Relaxed surfaces of CsIn3Pt2 (P-3m1)

Miller indices refer to the conventional cell with roughly a = 4.5 Å, c = 9.7 Å. A slab's termination, or an adsorbate's site, needn't be the most stable one. Unless it was free, the lattice is the bulk crystal's, which may come from another functional.

A (0001) slab with Cs beyond the crystal's formula (Cs2In3Pt2), relaxed in r2SCAN+rVV10:
7
Lattice="4.5106 0 0 -2.2553 3.9063 0 0 0 25.6367" pbc="T T F"
Cs 0 0 8.363
In 0 2.604 10.951
Pt 2.255 1.302 11.809
In 0 0 12.818
Pt 0 2.604 13.828
In 2.255 1.302 14.685
Cs 0 0 17.274

A (0001) slab with Cs2InPt2 beyond the crystal's formula (Cs3In4Pt4), relaxed in r2SCAN+rVV10:
11
Lattice="4.5106 0 0 -2.2553 3.9063 0 0 0 34.8934" pbc="T T F"
Cs -0.404 2.599 9.734
Pt 1.85 1.298 12.029
In 1.85 3.903 12.602
Pt -0.406 2.601 13.643
In 1.849 1.299 14.712
Cs 4.101 0 17.447
In -0.414 2.607 20.181
Pt 1.841 1.306 21.25
In 4.096 0.004 22.291
Pt -0.415 2.608 22.865
Cs 1.839 1.307 25.16
